Relaxed structures from a DFT study of these cases:
- Ta in place of one Si atom 0.6 Å below the Ni-terminated δ-Ni2Si(100) surface; axes b < a < c
- Ta in place of one Si atom 3.1 Å below the Ni-terminated δ-Ni2Si(100) surface; axes b < a < c
- Ta in place of one Si atom 3.5 Å below the Ni-terminated δ-Ni2Si(100) surface; axes b < a < c

They can include metastable forms, forms that only their symmetry keeps from distorting, and reference structures, such as a clean host or a free molecule. Many lattices were held, and may come from another functional. Learned potentials proposed many of the starting structures, and made any amorphous part.

A slab (40 Ni, 19 Si and 1 Ta atoms), relaxed in rev-vdW-DF2 with the first 24 atoms held:
60
Lattice="7.9554 0 0 -3.4654 6.5672 0 0 0 25.6" pbc="T T F"
Ni 0.833 1.489 5.5
Ni -0.9 4.773 5.5
Ni 3.056 2.662 6.145
Ni 1.323 5.945 6.145
Si 6.811 0.446 6.372
Si 5.078 3.729 6.372
Si 2.833 0.446 6.732
Si 1.101 3.729 6.732
Ni -0.922 2.662 6.958
Ni -2.655 5.945 6.958
Ni 4.811 1.489 7.603
Ni 3.078 4.773 7.603
Ni 1.412 1.794 8.006
Ni -0.321 5.078 8.006
Ni 7.145 0.622 8.652
Ni 5.412 3.905 8.652
Si 3.39 2.838 8.878
Si 1.657 6.122 8.878
Si -0.588 2.838 9.238
Si -2.321 6.122 9.238
Ni 3.167 0.622 9.464
Ni 1.434 3.905 9.464
Ni 5.39 1.794 10.109
Ni 3.657 5.078 10.109
Ni 0.83 1.488 10.532
Ni -0.899 4.773 10.522
Ni 1.326 5.947 11.116
Ni 3.061 2.665 11.162
Si 6.813 0.447 11.383
Si 5.09 3.735 11.352
Si 2.833 0.447 11.751
Si 1.101 3.729 11.751
Ni -0.908 2.662 12.019
Ni -2.647 5.957 12.018
Ni 4.823 1.441 12.595
Ni 3.044 4.811 12.595
Ni 1.38 1.778 13.041
Ni -0.28 5.101 13.002
Ni 5.445 3.923 13.571
Ni 7.134 0.617 13.684
Si 3.374 2.831 13.828
Si 1.677 6.133 14.026
Si -0.623 2.801 14.356
Si -2.371 6.114 14.355
Ni 3.14 0.621 14.474
Ni 1.417 3.885 14.474
Ni 5.262 1.941 15.052
Ni 3.706 4.891 15.052
Ni -0.866 4.791 15.443
Ni 0.963 1.558 15.607
Ni 3.066 2.668 16.129
Ni 1.143 5.852 16.222
Ta 6.795 0.438 16.356
Si 2.788 0.505 16.849
Ni -0.973 2.805 16.823
Si 1.124 3.66 16.847
Ni -2.566 5.824 16.823
Si 4.928 3.65 17.007
Ni 4.814 1.428 17.461
Ni 3.03 4.811 17.46

A slab (40 Ni, 19 Si and 1 Ta atoms), relaxed in rev-vdW-DF2 with the first 24 atoms held:
60
Lattice="7.9554 0 0 -3.4654 6.5672 0 0 0 25.6" pbc="T T F"
Ni 0.833 1.489 5.5
Ni -0.9 4.773 5.5
Ni 3.056 2.662 6.145
Ni 1.323 5.945 6.145
Si 6.811 0.446 6.372
Si 5.078 3.729 6.372
Si 2.833 0.446 6.732
Si 1.101 3.729 6.732
Ni -0.922 2.662 6.958
Ni -2.655 5.945 6.958
Ni 4.811 1.489 7.603
Ni 3.078 4.773 7.603
Ni 1.412 1.794 8.006
Ni -0.321 5.078 8.006
Ni 7.145 0.622 8.652
Ni 5.412 3.905 8.652
Si 3.39 2.838 8.878
Si 1.657 6.122 8.878
Si -0.588 2.838 9.238
Si -2.321 6.122 9.238
Ni 3.167 0.622 9.464
Ni 1.434 3.905 9.464
Ni 5.39 1.794 10.109
Ni 3.657 5.078 10.109
Ni 0.853 1.505 10.52
Ni -0.875 4.781 10.52
Ni 3.066 2.663 11.152
Ni 1.33 5.954 11.152
Si 6.83 0.461 11.335
Si 5.102 3.737 11.334
Si 1.123 3.741 11.745
Si 2.834 0.447 11.798
Ni -0.885 2.682 11.984
Ni -2.637 5.955 11.962
Ni 4.819 1.495 12.565
Ni 3.106 4.788 12.593
Ni 1.394 1.793 13.067
Ni -0.333 5.065 13.067
Ni 7.091 0.675 13.587
Ni 5.423 3.833 13.585
Si 3.398 2.86 13.874
Si 1.679 6.118 13.872
Si -0.612 2.829 14.339
Ni 3.251 0.668 14.445
Ni 1.396 3.887 14.477
Ta -2.384 6.09 14.5
Ni 5.413 1.811 15.083
Ni 3.514 5.005 15.077
Ni 0.923 1.641 15.682
Ni -0.725 4.766 15.684
Ni 3.1 2.678 16.121
Ni 1.359 5.977 16.119
Si 6.784 0.431 16.797
Si 2.863 0.464 16.756
Ni -0.91 2.671 16.839
Si 5.047 3.719 16.804
Si 1.187 3.778 16.868
Ni -2.622 5.965 16.953
Ni 4.814 1.492 17.451
Ni 3.114 4.796 17.464

A slab (40 Ni, 19 Si and 1 Ta atoms), relaxed in rev-vdW-DF2 with the first 24 atoms held:
60
Lattice="7.9554 0 0 -3.4654 6.5672 0 0 0 25.6" pbc="T T F"
Ni 0.833 1.489 5.5
Ni -0.9 4.773 5.5
Ni 3.056 2.662 6.145
Ni 1.323 5.945 6.145
Si 6.811 0.446 6.372
Si 5.078 3.729 6.372
Si 2.833 0.446 6.732
Si 1.101 3.729 6.732
Ni -0.922 2.662 6.958
Ni -2.655 5.945 6.958
Ni 4.811 1.489 7.603
Ni 3.078 4.773 7.603
Ni 1.412 1.794 8.006
Ni -0.321 5.078 8.006
Ni 7.145 0.622 8.652
Ni 5.412 3.905 8.652
Si 3.39 2.838 8.878
Si 1.657 6.122 8.878
Si -0.588 2.838 9.238
Si -2.321 6.122 9.238
Ni 3.167 0.622 9.464
Ni 1.434 3.905 9.464
Ni 5.39 1.794 10.109
Ni 3.657 5.078 10.109
Ni 0.803 1.462 10.533
Ni -0.885 4.784 10.519
Ni 3.053 2.653 11.149
Ni 1.315 5.944 11.135
Si 5.102 3.752 11.276
Si 6.824 0.437 11.48
Si 1.097 3.719 11.743
Si 2.81 0.436 11.79
Ni -0.91 2.665 12.028
Ni -2.638 5.933 12.111
Ni 4.823 1.463 12.545
Ni 3.053 4.795 12.562
Ni 1.35 1.768 13.012
Ni -0.385 5.046 13.046
Ni 5.322 3.81 13.51
Ni 7.201 0.617 13.801
Si 3.306 2.842 13.82
Si 1.671 6.145 13.863
Ni 3.175 0.675 14.386
Si -0.722 2.931 14.39
Ni 1.336 3.899 14.409
Ta -2.178 5.797 14.831
Ni 5.276 1.852 15.014
Ni 3.517 4.942 15.03
Ni 0.925 1.623 15.503
Ni 1.041 5.898 16.034
Ni 3.037 2.738 16.114
Si 6.517 0.353 16.399
Ni -0.991 2.534 16.714
Si 2.695 0.602 16.835
Si 1.014 3.699 16.791
Si 4.951 3.775 17.001
Ni -0.986 4.888 16.969
Ni -2.933 6.241 17.14
Ni 4.721 1.477 17.386
Ni 2.905 4.838 17.392

A slab (40 Ni, 19 Si and 1 Ta atoms), relaxed in rev-vdW-DF2 with the first 24 atoms held:
60
Lattice="7.9554 0 0 -3.4654 6.5672 0 0 0 25.6" pbc="T T F"
Ni 0.833 1.489 5.5
Ni -0.9 4.773 5.5
Ni 3.056 2.662 6.145
Ni 1.323 5.945 6.145
Si 6.811 0.446 6.372
Si 5.078 3.729 6.372
Si 2.833 0.446 6.732
Si 1.101 3.729 6.732
Ni -0.922 2.662 6.958
Ni -2.655 5.945 6.958
Ni 4.811 1.489 7.603
Ni 3.078 4.773 7.603
Ni 1.412 1.794 8.006
Ni -0.321 5.078 8.006
Ni 7.145 0.622 8.652
Ni 5.412 3.905 8.652
Si 3.39 2.838 8.878
Si 1.657 6.122 8.878
Si -0.588 2.838 9.238
Si -2.321 6.122 9.238
Ni 3.167 0.622 9.464
Ni 1.434 3.905 9.464
Ni 5.39 1.794 10.109
Ni 3.657 5.078 10.109
Ni 0.804 1.473 10.535
Ni -0.896 4.774 10.528
Ni 3.032 2.65 11.091
Ni 1.317 5.943 11.155
Si 5.126 3.755 11.356
Si 6.792 0.436 11.453
Si 2.85 0.442 11.798
Si 1.106 3.745 11.797
Ni -0.895 2.649 12.047
Ni -2.65 5.976 12.047
Ni 4.758 1.656 12.566
Ni 3.185 4.637 12.565
Ni 1.429 1.805 13.036
Ni -0.49 4.989 13.027
Ni 7.217 0.661 13.702
Ni 5.366 3.883 13.677
Ta 1.592 6.089 13.751
Si 3.379 2.834 14.061
Si -0.697 2.82 14.409
Si -2.398 6.044 14.409
Ni 3.022 0.632 14.574
Ni 1.36 3.781 14.574
Ni 5.285 1.745 15.062
Ni 3.556 5.023 15.062
Ni -0.845 4.803 15.588
Ni 0.765 1.454 15.668
Ni 1.241 5.905 16.175
Ni 2.943 2.604 16.271
Si 6.708 0.393 16.817
Ni -1.063 2.667 16.805
Ni -2.731 5.828 16.806
Si 2.747 0.378 16.897
Si 0.994 3.699 16.897
Si 4.87 3.621 17.097
Ni 4.733 1.391 17.488
Ni 2.951 4.767 17.487

A slab (40 Ni, 19 Si and 1 Ta atoms), relaxed in rev-vdW-DF2 with the first 24 atoms held:
60
Lattice="7.9554 0 0 -3.4654 6.5672 0 0 0 25.6" pbc="T T F"
Ni 0.833 1.489 5.5
Ni -0.9 4.773 5.5
Ni 3.056 2.662 6.145
Ni 1.323 5.945 6.145
Si 6.811 0.446 6.372
Si 5.078 3.729 6.372
Si 2.833 0.446 6.732
Si 1.101 3.729 6.732
Ni -0.922 2.662 6.958
Ni -2.655 5.945 6.958
Ni 4.811 1.489 7.603
Ni 3.078 4.773 7.603
Ni 1.412 1.794 8.006
Ni -0.321 5.078 8.006
Ni 7.145 0.622 8.652
Ni 5.412 3.905 8.652
Si 3.39 2.838 8.878
Si 1.657 6.122 8.878
Si -0.588 2.838 9.238
Si -2.321 6.122 9.238
Ni 3.167 0.622 9.464
Ni 1.434 3.905 9.464
Ni 5.39 1.794 10.109
Ni 3.657 5.078 10.109
Ni 0.827 1.486 10.505
Ni -0.861 4.793 10.518
Ni 1.352 5.961 11.092
Ni 3.071 2.669 11.187
Si 5.094 3.737 11.299
Si 6.814 0.447 11.507
Si 2.879 0.456 11.78
Si 1.135 3.761 11.78
Ni -0.901 2.678 11.951
Ni -2.63 5.954 11.952
Ni 4.879 1.371 12.642
Ni 3.02 4.895 12.642
Ni 1.284 1.727 12.957
Ni -0.181 5.151 13.016
Ni 5.547 3.976 13.475
Si 3.476 2.883 13.729
Ni 7.059 0.576 13.832
Si -0.602 2.836 14.283
Si -2.331 6.11 14.283
Ni 3.072 0.745 14.379
Ni 1.483 3.757 14.379
Ni 5.288 2.086 15.012
Ni 3.841 4.828 15.012
Ta 1.654 6.12 15.223
Ni -0.663 4.896 15.391
Ni 0.826 1.485 15.574
Ni 3.055 2.66 16.111
Si 2.733 0.527 16.699
Ni -1.016 2.839 16.742
Si 1.113 3.599 16.699
Ni -2.561 5.766 16.742
Si 4.853 3.608 16.986
Si 7.184 0.641 17.077
Ni 4.962 1.17 17.247
Ni 2.901 5.075 17.247
Ni 0.496 5.508 17.576
